Relaxed point defects in Se5Bi2In2 (P3m1)

Each is one defect in a periodic cell, named by the atoms that it adds and removes. Nearby atoms may have rearranged, and its site needn't be the most stable one. Unless it was free, the lattice is the bulk crystal's, which may come from another functional.

One Se vacancy (Bi14In14Se34), relaxed in r2SCAN+rVV10:
62
Lattice="-8.1805 -7.0845 0 10.2257 -3.5423 0 -18.4062 -3.5423 18.2298" pbc="T T T"
Se -8.189 -7.096 0.091
Se -4.08 -7.088 0.091
Se -0.006 -7.071 0.091
Se 4.104 -7.086 0.091
Se -2.045 -3.542 0.113
Se 2.043 -3.531 0.091
Se 6.127 -3.55 0.091
Bi 2.045 -8.265 1.627
Bi -6.136 -8.272 1.665
Bi -2.051 -8.262 1.665
Bi -4.07 -4.738 1.694
Bi 0.003 -4.698 1.694
Bi 4.096 -4.72 1.665
Bi -2.068 -1.19 1.694
Se -4.09 -9.446 3.609
Se -0.001 -9.446 3.628
Se -6.136 -5.905 3.628
Se -2.01 -5.913 3.644
Se 2.046 -5.904 3.628
Se -4.116 -2.387 3.644
Se -0.01 -2.327 3.644
Bi -6.147 -10.603 5.597
Bi 0.138 -7.165 5.57
Bi -12.286 -7.107 5.597
Bi -4.063 -7.086 5.597
Bi -8.18 -6.924 5.57
Bi -6.275 -3.622 5.57
Bi -2.045 -3.542 5.582
Se -14.349 -8.31 7.134
Se -1.99 -8.272 7.134
Se -10.192 -8.231 7.126
Se -6.157 -8.214 7.134
Se 0.013 -4.769 7.126
Se -4.137 -4.712 7.126
Se -14.316 -5.904 10.047
Se -16.363 -9.465 10.059
Se -12.272 -9.445 10.062
Se -8.18 -9.446 10.062
Se -10.208 -5.896 10.059
Se -6.151 -5.892 10.059
Se -2.045 -5.905 10.062
In -14.315 -10.624 11.301
In -10.226 -10.627 11.287
In -16.358 -7.093 11.275
In -12.265 -7.078 11.275
In -8.178 -7.087 11.301
In -4.099 -7.083 11.275
In -10.229 -3.543 11.301
In -18.407 -10.627 14.092
In -14.315 -10.626 14.092
In -10.226 -10.627 14.077
In -16.358 -7.091 14.069
In -12.267 -7.079 14.069
In -8.181 -7.085 14.092
In -14.323 -3.542 14.069
Se -14.313 -12.99 15.317
Se -20.46 -9.446 15.305
Se -16.361 -9.443 15.317
Se -12.266 -9.438 15.305
Se -18.402 -5.912 15.305
Se -14.316 -5.904 15.298
Se -10.229 -5.905 15.317
